Relaxed point defects in CaB2Ge2O8 (Pnma)

Each is one defect in a periodic cell, named by the atoms that it adds and removes. Nearby atoms may have rearranged, and its site needn't be the most stable one. Unless it was free, the lattice is the bulk crystal's, which may come from another functional.

One interstitial O atom (B16Ca8Ge16O65, charge -1, atomic moments summing to 0.9 μB), loosely relaxed in r2SCAN:
105
Lattice="-8.0977 -7.9656 0 8.0977 -7.9656 0 0 -7.9656 9.0074" pbc="T T T"
O 5.676 -6.099 0.226
O -2.42 -5.846 0.223
O 1.602 -12 0.542
O -6.494 -7.978 0.538
O 1.603 -7.911 0.544
O 1.603 -3.966 0.538
B 6.139 -7.4 0.646
B -1.959 -4.545 0.646
B -1.997 -12.74 0.675
B -1.997 -7.171 0.675
Ca -4.944 -6.015 0.683
Ca 3.154 -5.928 0.683
O 4.992 -11.654 1.109
O 4.992 -8.257 1.109
O -3.256 -12.235 1.215
O -3.257 -7.67 1.217
O -0.289 -9.955 1.346
O -0.334 -1.99 1.477
Ge 0.384 -16.349 1.744
O -0.967 -15.237 1.696
O -0.943 -12.721 1.694
Ge 0.36 -11.543 1.698
O -3.133 -9.953 1.681
Ge 0.36 -8.367 1.699
O -0.943 -7.19 1.694
O -0.967 -4.674 1.696
Ge 0.384 -3.563 1.743
O 3.123 -12.705 2.798
Ge 4.42 -11.526 2.769
Ge -3.745 -11.341 2.789
Ge -3.746 -8.567 2.79
Ge 4.42 -8.383 2.769
O 3.124 -7.204 2.798
O 3.055 -15.292 2.867
O -5.043 -12.581 2.868
O 3.682 -9.955 3.062
O 0.982 -11.614 3.345
O 0.983 -8.295 3.345
O 0.893 -16.212 3.421
O -7.204 -11.662 3.421
O -4.612 -9.955 3.669
B 1.986 -15.25 3.818
B -6.112 -12.624 3.818
B 2.022 -12.617 3.763
B 2.023 -7.292 3.763
Ca -1.022 -13.924 3.854
O 1.382 -13.909 3.892
O -2.478 -11.902 3.932
O -2.48 -8.007 3.934
Ca -1.021 -5.987 3.853
O 1.382 -5.999 3.892
O -2.447 -15.954 3.961
O 5.652 -11.922 3.96
O 2.482 -11.956 5.025
O 2.483 -7.953 5.025
O -1.37 -17.921 5.081
Ca 1.105 -17.92 5.129
O -1.405 -9.955 5.061
Ca 0.99 -9.954 5.119
B -1.99 -16.61 5.229
O 2.344 -15.795 5.153
O -5.754 -12.08 5.153
B -2.031 -11.272 5.178
B 6.108 -11.266 5.229
B -2.032 -8.638 5.179
O -0.951 -12.251 5.617
O -0.951 -7.659 5.618
O -0.963 -15.609 5.665
O 7.136 -12.267 5.664
O -3.641 -13.942 5.93
O 4.456 -13.933 5.929
O -3.078 -16.676 6.204
Ge -4.385 -15.509 6.211
Ge 3.692 -15.493 6.228
Ge -4.406 -12.382 6.227
Ge 3.712 -12.367 6.21
O -3.091 -11.224 6.194
O 5.02 -11.202 6.203
O -3.092 -8.686 6.195
Ge -0.375 -20.321 7.322
O 0.96 -19.188 7.337
O 0.959 -16.654 7.338
Ge -0.376 -15.522 7.322
Ge -0.353 -12.328 7.27
O 1.01 -11.223 7.261
O 1.01 -8.685 7.262
Ge -0.353 -7.58 7.271
O 0.287 -21.919 7.644
O 0.285 -13.922 7.643
O 3.141 -15.651 7.893
O -4.973 -15.629 7.867
O -4.957 -12.225 7.893
O 3.124 -12.246 7.866
B 2.037 -19.255 8.32
Ca 4.976 -17.922 8.315
B -6.045 -16.6 8.277
B 2.037 -16.586 8.321
B 2.053 -11.275 8.277
O -5.448 -17.921 8.443
Ca -3.066 -17.923 8.368
O -1.586 -19.842 8.529
O 2.611 -17.921 8.516
O 6.624 -16.151 8.491
O -1.588 -16.001 8.529
O -1.474 -11.725 8.492

One interstitial Ca atom (B16Ca9Ge16O64, charge +2), loosely relaxed in r2SCAN:
105
Lattice="-8.0977 -7.9656 0 8.0977 -7.9656 0 0 -7.9656 9.0074" pbc="T T T"
O 1.679 -12.064 0.429
O 1.679 -7.847 0.429
O -6.539 -8.017 0.535
O 1.559 -3.93 0.534
O -2.618 -13.8 0.576
O -2.617 -6.112 0.576
Ca -4.995 -5.96 0.551
Ca 3.099 -5.987 0.552
B -1.997 -12.502 0.742
B -1.998 -7.411 0.742
B 6.045 -7.189 0.692
B -2.052 -4.758 0.691
O 4.948 -11.781 1.106
O 4.947 -8.13 1.107
O -3.042 -11.48 1.237
O -3.043 -8.432 1.239
O 0.045 -9.955 1.268
O -0.464 -1.99 1.476
Ge 0.293 -16.341 1.696
O -0.969 -15.121 1.663
Ge 0.588 -11.606 1.67
Ge 0.589 -8.304 1.669
O -0.968 -4.792 1.661
Ge 0.293 -3.571 1.694
O -0.93 -12.504 1.759
O -0.931 -7.41 1.759
O 2.944 -15.095 2.69
O -5.152 -12.782 2.69
Ca -1.613 -9.956 2.735
O 3.029 -12.651 2.813
Ge -3.938 -11.57 2.783
Ge 4.393 -11.548 2.762
Ge 4.392 -8.363 2.763
Ge -3.94 -8.341 2.784
O 3.028 -7.26 2.812
O -4.614 -9.956 3.014
O 3.679 -9.956 2.955
O 0.849 -16.142 3.366
O -7.247 -11.734 3.364
O 0.94 -11.598 3.391
O 0.938 -8.311 3.391
B 1.932 -15.195 3.769
B -6.165 -12.681 3.769
B 2.01 -12.582 3.845
B 2.01 -7.328 3.845
O -2.475 -15.933 3.948
Ca -0.991 -13.995 3.861
O 5.626 -11.942 3.947
O -2.559 -11.806 3.901
O -2.56 -8.106 3.902
Ca -0.992 -5.917 3.859
O 1.39 -13.891 4.052
O 1.39 -6.019 4.053
O 2.549 -15.963 4.903
O -5.549 -11.914 4.904
O -1.419 -17.921 5.028
O -1.381 -9.956 5.038
Ca 0.968 -17.922 5.089
O 2.481 -11.901 5.061
O 2.481 -8.009 5.06
B -2.02 -16.609 5.204
B -2.043 -11.283 5.237
B 6.079 -11.267 5.203
B -2.043 -8.629 5.238
Ca 1.091 -9.955 5.258
O -0.958 -15.642 5.639
O -1.007 -12.279 5.589
O 7.141 -12.234 5.637
O -1.009 -7.632 5.59
O -3.671 -13.942 5.851
O 4.427 -13.936 5.851
Ge 3.71 -15.512 6.146
Ge -4.387 -12.366 6.146
O -3.083 -16.664 6.203
Ge -4.39 -15.504 6.223
Ge 3.709 -12.374 6.223
O -3.084 -11.193 6.199
O 5.016 -11.214 6.203
O -3.085 -8.719 6.2
O 1.012 -19.184 7.241
O 1.01 -16.66 7.242
Ge -0.357 -20.282 7.287
Ge -0.357 -15.561 7.289
Ge -0.398 -12.42 7.253
O 0.905 -11.247 7.284
O 0.904 -8.665 7.285
Ge -0.399 -7.492 7.254
O 0.343 -21.868 7.578
O 0.342 -13.975 7.578
O 3.154 -15.644 7.793
O -4.942 -12.233 7.793
O -5.012 -15.629 7.868
O 3.088 -12.248 7.868
B 2.089 -19.246 8.212
B 2.088 -16.597 8.212
Ca -3.148 -17.923 8.264
B -6.112 -16.602 8.269
B 1.986 -11.276 8.269
Ca 5.045 -17.923 8.396
O 6.455 -15.833 8.436
O -1.642 -12.044 8.434
O 2.593 -9.956 8.369
O -1.546 -19.798 8.504
O 2.65 -17.921 8.46
O -1.548 -16.047 8.504

One interstitial Ca atom (B16Ca9Ge16O64, charge +1, atomic moments summing to 0.7 μB), loosely relaxed in r2SCAN:
105
Lattice="-8.0977 -7.9656 0 8.0977 -7.9656 0 0 -7.9656 9.0074" pbc="T T T"
O 1.686 -12.084 0.443
O 1.687 -7.827 0.444
O -6.537 -7.991 0.518
O 1.561 -3.955 0.517
O -2.602 -13.811 0.567
O -2.601 -6.101 0.567
Ca -4.966 -6.007 0.614
Ca 3.132 -5.937 0.616
B 6.069 -7.194 0.685
B -2.029 -4.753 0.685
B -2.028 -12.492 0.758
B -2.028 -7.421 0.757
O 4.98 -11.765 1.108
O 4.981 -8.147 1.109
O -3.091 -11.5 1.202
O 0.047 -9.956 1.242
O -3.091 -8.413 1.202
O -0.423 -1.99 1.492
O -0.94 -15.122 1.645
O -0.94 -4.79 1.644
Ge 0.334 -16.339 1.711
Ge 0.575 -11.607 1.661
Ge 0.575 -8.305 1.661
Ge 0.333 -3.572 1.71
O -0.955 -12.48 1.783
O -0.955 -7.432 1.782
O -5.239 -9.955 2.646
O 3.008 -15.141 2.749
O -5.09 -12.735 2.749
O 3.064 -12.658 2.811
Ge 4.419 -11.547 2.762
Ge -4.022 -11.341 2.77
Ca -1.603 -9.956 2.756
Ge -4.023 -8.57 2.77
Ge 4.419 -8.365 2.763
O 3.065 -7.253 2.811
O 3.702 -9.956 2.96
O 0.825 -16.084 3.387
O 0.967 -11.596 3.375
O 0.967 -8.313 3.375
O 0.825 -3.827 3.386
B 1.971 -15.192 3.776
Ca -0.978 -13.993 3.845
B -6.127 -12.683 3.776
B 2.039 -12.577 3.835
B 2.039 -7.333 3.835
Ca -0.978 -5.919 3.845
O -2.447 -15.945 3.95
O 5.652 -11.932 3.948
O -2.608 -11.796 3.919
O -2.609 -8.116 3.919
O 1.431 -13.879 4.061
O 1.431 -6.032 4.061
O 2.513 -15.979 4.95
O -5.585 -11.897 4.95
O 2.506 -11.876 5.046
O 2.507 -8.035 5.045
O -1.398 -17.921 5.051
Ca 0.986 -17.92 5.065
O -1.381 -9.956 5.051
B -2.003 -16.608 5.216
B -2.063 -11.286 5.214
B 6.095 -11.269 5.215
Ca 1.08 -9.955 5.245
B -2.064 -8.626 5.214
O -1.011 -12.286 5.571
O -1.012 -7.625 5.571
O -0.953 -15.636 5.652
O 7.145 -12.241 5.651
O -3.679 -13.94 5.855
O 4.42 -13.937 5.855
O -3.073 -16.663 6.207
Ge -4.384 -15.507 6.22
Ge 3.71 -15.517 6.153
Ge -4.388 -12.36 6.152
Ge 3.714 -12.37 6.22
O -3.078 -11.196 6.217
O 5.025 -11.215 6.206
O -3.079 -8.717 6.218
Ge -0.401 -12.417 7.235
Ge -0.401 -7.495 7.235
Ge -0.351 -20.283 7.302
O 1.014 -19.181 7.263
O 1.015 -16.661 7.265
Ge -0.351 -15.56 7.302
O 0.908 -11.249 7.271
O 0.908 -8.663 7.271
O 0.344 -21.874 7.568
O 0.343 -13.969 7.57
O 3.166 -15.643 7.809
O -4.932 -12.233 7.809
O -5.009 -15.631 7.861
O 3.089 -12.246 7.86
B 2.096 -19.254 8.229
B 2.097 -16.589 8.229
Ca -3.149 -17.923 8.291
B -6.11 -16.598 8.262
B 1.987 -11.279 8.261
Ca 5.048 -17.922 8.387
O 6.465 -15.84 8.426
O -1.632 -12.037 8.425
O 2.584 -9.956 8.364
O -1.539 -19.797 8.516
O 2.653 -17.921 8.485
O -1.54 -16.048 8.516

One interstitial B atom (B17Ca8Ge16O64, charge +3), loosely relaxed in r2SCAN:
105
Lattice="-8.0977 -7.9656 0 8.0977 -7.9656 0 0 -7.9656 9.0074" pbc="T T T"
O 5.571 -6.06 0.425
O -6.567 -7.939 0.496
Ca 3.272 -5.758 0.538
O 1.609 -4.041 0.549
O 1.561 -11.652 0.609
Ca -5.273 -5.923 0.637
B -2.013 -12.693 0.676
B 6.198 -7.345 0.676
O -2.851 -5.827 0.691
B -2.105 -4.503 0.774
O 1.343 -8.217 0.937
Ge -0.404 -8.559 1.008
O -3.194 -11.848 1.133
O 5.169 -8.367 1.078
B -2.368 -6.996 1.143
O 4.994 -11.467 1.166
O -3.121 -8.171 1.182
O -0.31 -2.02 1.437
Ge 0.393 -16.376 1.742
O -0.955 -12.737 1.663
O -1.092 -7.095 1.689
O -1.032 -4.654 1.736
Ge 0.375 -3.602 1.721
O -0.918 -15.217 1.751
Ge 0.265 -11.496 1.779
O -0.74 -10.034 1.832
B 1.843 -7.968 2.188
O 3.073 -7.378 2.295
O 3.074 -15.173 2.729
Ge 4.507 -8.409 2.686
O 3.017 -12.651 2.751
Ge -3.708 -11.608 2.81
Ge 4.315 -11.478 2.787
O -5.006 -12.805 2.927
O -4.487 -10.032 2.928
Ge -3.787 -8.438 2.855
O 3.637 -9.879 3.103
O 1.08 -8.084 3.323
O 1.014 -16.259 3.392
O -7.165 -11.745 3.381
O 0.864 -11.721 3.415
B 2.062 -15.256 3.78
Ca -0.947 -13.875 3.831
B 1.996 -12.64 3.791
B -6.06 -12.592 3.899
Ca -1.075 -5.844 3.93
O -2.625 -15.758 4.001
O 1.452 -13.968 4.025
O -2.444 -11.923 3.974
O 5.512 -11.935 3.994
O -2.489 -8.001 3.961
B 1.739 -7.234 4.282
O 1.408 -5.931 4.281
O -1.506 -17.836 4.871
Ca 0.928 -17.98 5.036
O 2.693 -15.954 4.953
O 2.485 -11.93 5.013
O -5.605 -11.831 5.069
O -1.375 -9.967 5.075
O 2.547 -7.959 5.097
B -2.053 -16.533 5.161
B -2.014 -11.269 5.242
B 6.033 -11.176 5.17
Ca 0.948 -10.099 5.221
B -1.938 -8.641 5.205
O -0.91 -15.609 5.53
O -0.83 -7.66 5.55
O 7.158 -12.093 5.606
O -0.96 -12.269 5.679
O 4.562 -13.842 5.937
O -3.696 -13.869 5.971
Ge 3.863 -15.426 6.148
Ge 3.738 -12.303 6.174
O -3.088 -11.165 6.227
O 5.006 -11.098 6.201
O -2.992 -16.563 6.277
Ge -4.337 -15.451 6.321
Ge -4.416 -12.3 6.281
O -2.942 -8.623 6.263
O 1.187 -16.597 7.06
Ge -0.249 -15.593 7.128
O 1.063 -8.667 7.22
Ge -0.261 -7.515 7.231
Ge -0.384 -20.267 7.269
O 0.906 -19.075 7.336
Ge -0.407 -12.427 7.338
O 0.909 -11.263 7.352
O 0.391 -21.832 7.517
B 2.319 -16.693 7.834
O 3.181 -15.587 7.822
O 0.207 -14.035 7.762
O 3.115 -12.193 7.819
O -5.112 -12.266 7.899
O -4.927 -15.656 7.953
B 2.001 -19.182 8.274
Ca -3.166 -18.006 8.35
O 2.763 -17.892 8.286
Ca 5.217 -17.889 8.325
B -6.057 -16.607 8.303
B 2.006 -11.283 8.307
O -1.125 -16.538 8.377
O -1.604 -19.885 8.476
O -5.512 -17.935 8.512
O 6.714 -15.985 8.47
O -1.659 -11.979 8.48

One interstitial B atom (B17Ca8Ge16O64, charge +2, atomic moments summing to 0.7 μB), loosely relaxed in r2SCAN:
105
Lattice="-8.0977 -7.9656 0 8.0977 -7.9656 0 0 -7.9656 9.0074" pbc="T T T"
O -6.582 -7.868 0.471
O 5.527 -6.094 0.46
Ca 3.215 -5.763 0.5
O 1.517 -11.64 0.599
Ca -5.251 -5.901 0.636
O 1.624 -3.99 0.559
B -2.04 -12.728 0.686
B 6.177 -7.371 0.691
O -2.831 -5.832 0.709
B -2.06 -4.526 0.763
Ge -0.428 -8.682 0.956
O 1.327 -8.306 0.988
O -3.204 -11.866 1.145
O 5.174 -8.412 1.089
B -2.334 -7.02 1.098
O 5.033 -11.479 1.152
O -3.119 -8.174 1.161
O -0.297 -2.012 1.395
O -1.046 -7.144 1.577
Ge 0.4 -16.367 1.717
O -0.971 -12.767 1.662
O -0.997 -4.669 1.747
Ge 0.389 -3.581 1.74
O -0.93 -15.236 1.759
Ge 0.235 -11.508 1.794
O -0.722 -10.026 2.015
B 1.826 -7.976 2.21
O 3.062 -7.384 2.288
O 3.112 -15.17 2.747
O 2.999 -12.638 2.726
Ge 4.502 -8.403 2.696
Ge -3.699 -11.616 2.826
Ge 4.322 -11.492 2.763
Ge -3.755 -8.44 2.838
O -4.457 -10.029 2.923
O -5.023 -12.784 2.951
O 3.653 -9.891 3.098
O 1.056 -16.287 3.346
O -7.171 -11.699 3.408
O 0.853 -11.749 3.42
O 1.075 -8.041 3.362
B 2.072 -15.272 3.768
B 1.981 -12.654 3.779
Ca -0.947 -13.905 3.89
B -6.069 -12.54 3.929
O -2.462 -7.988 3.946
Ca -1.048 -5.868 3.917
O -2.637 -15.735 4.005
O 1.449 -13.987 3.982
O 5.478 -12.016 3.982
O -2.438 -11.925 3.996
B 1.757 -7.197 4.302
O 1.411 -5.896 4.319
O -1.579 -17.884 4.755
O 2.649 -15.959 4.971
O 2.459 -11.953 5.011
Ca 0.843 -17.857 5.117
B -2.007 -16.553 5.135
O -5.604 -11.775 5.085
B 5.998 -11.209 5.129
O -1.381 -9.947 5.094
O 2.596 -7.921 5.087
Ca 0.936 -10.091 5.199
B -1.952 -8.623 5.211
B -1.996 -11.263 5.265
O -0.795 -15.767 5.463
O 7.126 -12.11 5.596
O -0.853 -7.64 5.569
O -0.928 -12.23 5.692
O 4.515 -13.854 5.988
O -3.685 -13.837 5.959
Ge 3.805 -15.439 6.182
Ge 3.707 -12.304 6.179
O 4.978 -11.102 6.162
O -2.947 -16.56 6.271
Ge -4.277 -15.438 6.313
Ge -4.42 -12.277 6.285
O -3.072 -11.164 6.251
O -2.974 -8.612 6.25
O 1.082 -16.524 7.154
Ge -0.439 -15.477 7.228
O 1.092 -8.609 7.199
Ge -0.267 -7.501 7.242
Ge -0.414 -20.262 7.26
O 0.886 -19.087 7.31
Ge -0.301 -12.445 7.332
O 0.916 -11.156 7.374
O 0.375 -21.817 7.522
O 0.6 -13.946 7.503
O 3.135 -12.106 7.836
B 2.224 -16.67 7.852
O -4.903 -15.608 7.942
O 3.155 -15.596 7.856
O -5.123 -12.254 7.904
B 1.97 -19.167 8.26
Ca -3.165 -18.041 8.333
O 2.719 -17.888 8.254
Ca 5.204 -17.905 8.314
B -6.038 -16.546 8.293
B 2.009 -11.206 8.32
O -1.108 -16.92 8.397
O -1.651 -19.946 8.466
O 6.708 -15.992 8.474
O -1.591 -12.03 8.473
O -5.508 -17.865 8.551

One interstitial Ge atom (B16Ca8Ge17O64, charge +4), loosely relaxed in r2SCAN:
105
Lattice="-8.0977 -7.9656 0 8.0977 -7.9656 0 0 -7.9656 9.0074" pbc="T T T"
O -2.493 -5.966 0.359
O 5.609 -5.983 0.353
B -1.673 -12.862 0.518
O 1.532 -12.008 0.509
O 1.531 -7.908 0.51
B -1.678 -7.054 0.521
O -6.344 -8.584 0.706
B 6.106 -7.357 0.655
Ca 3.199 -6.142 0.662
Ca -4.903 -5.809 0.664
B -1.991 -4.593 0.655
O 1.753 -3.363 0.706
Ge -4.962 -9.956 1.009
O -3.634 -11.262 1.11
O -3.636 -8.646 1.113
O 4.981 -11.761 1.161
O 4.976 -8.149 1.16
O -0.371 -9.958 1.381
O -0.867 -15.148 1.584
O -0.862 -4.769 1.58
O -1.025 -12.636 1.702
Ge 0.375 -11.512 1.73
O 7.516 -9.958 1.712
Ge 0.375 -8.403 1.732
O -1.029 -7.282 1.704
Ge 0.294 -16.411 1.818
Ge 0.296 -3.503 1.819
O -5.098 -12.757 2.749
O 2.999 -15.123 2.751
O 3.075 -12.661 2.84
Ge 4.407 -11.522 2.822
Ge 4.407 -8.39 2.821
O 3.074 -7.253 2.84
Ge -3.838 -11.564 2.883
Ge -3.838 -8.348 2.887
O -4.805 -9.956 2.974
O 3.649 -9.957 2.999
O 0.9 -16.154 3.434
O -7.197 -11.725 3.435
O 0.913 -11.668 3.388
O 0.91 -8.242 3.39
B 1.999 -15.194 3.83
B -6.097 -12.684 3.83
B 2.023 -12.594 3.845
B 2.023 -7.318 3.846
Ca -0.959 -13.948 3.882
O -2.482 -11.85 3.904
O -2.485 -8.06 3.908
Ca -0.956 -5.967 3.886
O -2.411 -15.994 3.96
O 5.688 -11.887 3.959
O 1.434 -13.906 4.097
O 1.436 -6.006 4.1
O 2.589 -15.971 4.968
O -5.505 -11.906 4.966
Ca 1.034 -17.922 5.147
O 2.493 -11.882 5.068
O -1.374 -9.956 5.068
Ca 1.006 -9.957 5.097
O 2.493 -8.032 5.067
O -1.37 -17.923 5.195
B 6.109 -11.283 5.25
B -2.008 -11.241 5.216
B -2.01 -8.671 5.219
B -1.989 -16.599 5.251
O -0.931 -15.586 5.625
O -0.964 -12.257 5.591
O 7.168 -12.295 5.625
O -0.966 -7.656 5.595
O -3.663 -13.935 5.931
O 4.435 -13.945 5.933
Ge -4.398 -15.493 6.242
Ge 3.724 -15.52 6.236
Ge -4.372 -12.359 6.234
Ge 3.699 -12.388 6.243
O -3.064 -11.202 6.199
O -3.065 -8.712 6.202
O -3.057 -16.622 6.264
O 5.041 -11.259 6.263
Ge -0.234 -20.387 7.214
Ge -0.235 -15.462 7.214
O 1.035 -19.197 7.25
O 1.03 -16.655 7.254
Ge -0.414 -12.335 7.25
O 0.931 -11.202 7.337
O 0.931 -8.711 7.335
Ge -0.415 -7.578 7.253
O 0.336 -21.976 7.677
O 0.336 -13.87 7.67
O 3.151 -15.683 7.894
O -5.118 -15.514 7.887
O 2.979 -12.364 7.888
O -4.94 -12.197 7.895
O -5.247 -17.921 8.151
Ca -2.581 -17.924 8.198
B -6.048 -16.576 8.156
B 2.049 -11.302 8.158
B 2.044 -19.237 8.31
B 2.042 -16.61 8.311
Ca 4.963 -17.924 8.359
O -1.426 -19.94 8.477
O 6.525 -16.066 8.467
O -1.431 -15.904 8.477
O -1.576 -11.82 8.463
O 2.588 -17.923 8.565

One interstitial Ge atom (B16Ca8Ge17O64, charge +2), loosely relaxed in r2SCAN:
105
Lattice="-8.0977 -7.9656 0 8.0977 -7.9656 0 0 -7.9656 9.0074" pbc="T T T"
O -2.603 -5.974 0.425
Ca 3.021 -5.973 0.442
O 1.609 -7.99 0.521
O 1.609 -3.956 0.521
O 1.593 -11.904 0.56
O -6.505 -8.009 0.562
Ca -5.032 -5.974 0.638
O 5.409 -5.974 0.556
B -2.046 -12.631 0.686
B -2.027 -7.288 0.667
B 6.052 -7.28 0.688
B -2.027 -4.66 0.666
O 4.974 -11.692 1.098
O -3.14 -11.631 1.068
O 4.956 -8.283 1.069
O -3.123 -8.222 1.099
O -0.399 -9.963 1.492
O -0.399 -1.985 1.493
Ge 0.342 -16.342 1.729
O -1.001 -15.208 1.697
O -0.999 -12.672 1.694
Ge 0.342 -11.536 1.728
Ge 0.331 -8.378 1.664
O -0.978 -7.221 1.686
O -0.978 -4.727 1.686
Ge 0.331 -3.569 1.664
Ge 4.378 -11.583 2.749
Ge -3.703 -11.317 2.681
Ge 4.393 -8.597 2.681
Ge -3.719 -8.331 2.749
O 3.063 -15.156 2.779
O 3.061 -12.722 2.779
O 3.489 -10.051 2.897
O -4.607 -9.863 2.896
O -4.877 -12.695 2.951
O 3.219 -7.219 2.95
O -7.113 -11.662 3.303
O 0.985 -8.251 3.303
O 0.877 -16.063 3.394
O 0.876 -11.817 3.393
Ge -3.477 -13.941 3.62
B 2.082 -15.255 3.841
Ca -0.615 -13.938 3.8
B -6.141 -12.592 3.84
B 2.082 -12.624 3.84
B 1.957 -7.321 3.839
Ca -1.031 -5.973 3.847
O -2.542 -16.165 3.931
O 5.632 -11.872 3.94
O -2.537 -11.712 3.929
O -2.466 -8.041 3.941
O 1.43 -5.974 3.975
O 1.622 -13.94 4.252
O 2.577 -16.076 4.967
O 2.576 -11.803 4.967
Ca 0.977 -17.89 5.143
O -5.717 -11.888 5.063
Ca 0.978 -9.985 5.142
O 2.381 -8.025 5.064
O -1.37 -17.926 5.151
B -2.026 -16.646 5.235
B 6.105 -11.276 5.234
B -2.025 -11.232 5.235
O -1.368 -9.952 5.153
B -1.992 -8.636 5.234
O -1.026 -15.584 5.601
O -3.962 -13.939 5.602
O -1.026 -12.294 5.602
O 7.163 -12.272 5.606
O -0.934 -7.64 5.606
O 4.397 -13.939 5.839
O -3.109 -16.644 6.232
Ge -4.485 -15.584 6.237
Ge 3.721 -15.526 6.186
Ge 3.72 -12.353 6.185
Ge -4.485 -12.294 6.236
O -3.109 -11.234 6.23
O 5.052 -11.223 6.228
O -3.045 -8.69 6.229
O 0.973 -16.643 7.245
Ge -0.363 -15.511 7.246
Ge -0.363 -12.366 7.246
O 0.973 -11.234 7.244
Ge -0.348 -20.349 7.268
O 0.939 -19.164 7.319
O 0.939 -8.713 7.32
Ge -0.348 -7.529 7.268
O 0.418 -21.904 7.555
O 0.352 -13.939 7.568
O 3.098 -15.621 7.828
O 3.097 -12.257 7.827
O -5.031 -15.583 7.882
O -5.032 -12.295 7.881
B 2.042 -16.608 8.243
B 2.041 -11.269 8.243
B 2.007 -19.225 8.299
Ca -3.034 -17.925 8.337
Ca 5.063 -17.919 8.337
B -6.09 -16.618 8.3
O -1.593 -19.962 8.442
O -5.445 -17.92 8.396
O 2.652 -17.924 8.396
O 6.505 -15.883 8.444
O -1.537 -15.983 8.466
O -1.537 -11.896 8.465

One interstitial Ge atom (B16Ca8Ge17O64, charge +3, atomic moments summing to 0.8 μB), loosely relaxed in r2SCAN:
105
Lattice="-8.0977 -7.9656 0 8.0977 -7.9656 0 0 -7.9656 9.0074" pbc="T T T"
O 5.563 -6.005 0.381
O -2.535 -5.944 0.381
B -1.712 -12.882 0.503
O 1.527 -12.003 0.518
O 1.527 -7.91 0.518
B -1.713 -7.032 0.503
O -6.426 -8.161 0.587
O 1.672 -3.786 0.587
B 6.083 -7.377 0.685
Ca 3.114 -6.03 0.663
Ca -4.984 -5.917 0.663
B -2.015 -4.572 0.685
O 4.971 -11.699 1.14
Ge -5 -9.957 1.142
O 4.97 -8.214 1.14
O -3.629 -11.25 1.169
O -3.628 -8.665 1.169
O -0.405 -9.957 1.361
O -0.452 -1.991 1.526
O -0.938 -15.178 1.66
O -1.033 -12.649 1.669
Ge 0.349 -11.51 1.715
Ge 0.349 -8.404 1.715
O -1.033 -7.266 1.669
O -0.938 -4.736 1.66
Ge 0.329 -16.373 1.756
Ge 0.329 -3.541 1.756
O 3.052 -12.663 2.779
Ge 4.382 -11.522 2.797
Ge 4.381 -8.392 2.797
O 3.051 -7.251 2.779
O 3.112 -15.147 2.877
O -4.987 -12.733 2.878
Ge -3.732 -11.525 2.952
O 3.638 -9.957 3.045
Ge -3.731 -8.389 2.952
O 0.97 -16.209 3.377
O -7.129 -11.671 3.377
O 0.902 -11.646 3.368
O 0.902 -8.267 3.369
O -4.442 -9.957 3.481
B 2.01 -15.209 3.839
B -6.089 -12.67 3.84
B 2.001 -12.606 3.786
B 2.001 -7.308 3.787
Ca -0.984 -13.95 3.88
O -2.356 -11.927 3.918
O -2.357 -7.986 3.919
Ca -0.984 -5.965 3.88
O -2.458 -15.964 3.956
O 1.39 -13.91 3.978
O 5.64 -11.917 3.955
O 1.39 -6.004 3.979
O 2.493 -11.922 5.02
O 2.494 -7.992 5.019
O -1.373 -17.923 5.103
Ca 1.056 -17.922 5.124
O 2.437 -15.87 5.097
O -5.662 -12.009 5.098
O -1.368 -9.957 5.079
Ca 1.015 -9.957 5.1
B -1.992 -16.608 5.211
B -1.976 -11.267 5.221
B 6.106 -11.273 5.211
B -1.976 -8.647 5.222
O -0.919 -15.608 5.6
O -0.934 -12.261 5.633
O 7.178 -12.273 5.601
O -0.935 -7.652 5.633
O -3.633 -13.93 5.918
O 4.466 -13.95 5.918
O -3.048 -16.643 6.23
Ge -4.374 -15.495 6.184
Ge 3.71 -15.503 6.248
Ge -4.388 -12.377 6.247
Ge 3.723 -12.385 6.184
O -3.076 -11.218 6.168
O 5.05 -11.237 6.229
O -3.077 -8.696 6.169
Ge -0.255 -20.37 7.206
Ge -0.255 -15.474 7.206
O 1.002 -19.174 7.289
O 1.002 -16.67 7.288
Ge -0.38 -12.336 7.282
O 0.97 -11.211 7.286
O 0.97 -8.702 7.286
Ge -0.381 -7.578 7.283
O 0.336 -21.95 7.682
O 0.336 -13.895 7.681
O -5.046 -15.545 7.829
O 3.051 -12.334 7.829
O 3.146 -15.67 7.909
O -4.951 -12.208 7.909
Ca -2.664 -17.923 8.211
B -6.062 -16.513 8.184
B 2.035 -11.367 8.184
B 2.037 -19.239 8.321
O -5.334 -17.923 8.313
Ca 4.973 -17.924 8.342
B 2.037 -16.605 8.321
O -1.496 -19.967 8.446
O -1.496 -15.878 8.445
O 6.548 -16.056 8.488
O -1.549 -11.824 8.487
O 2.594 -17.922 8.562
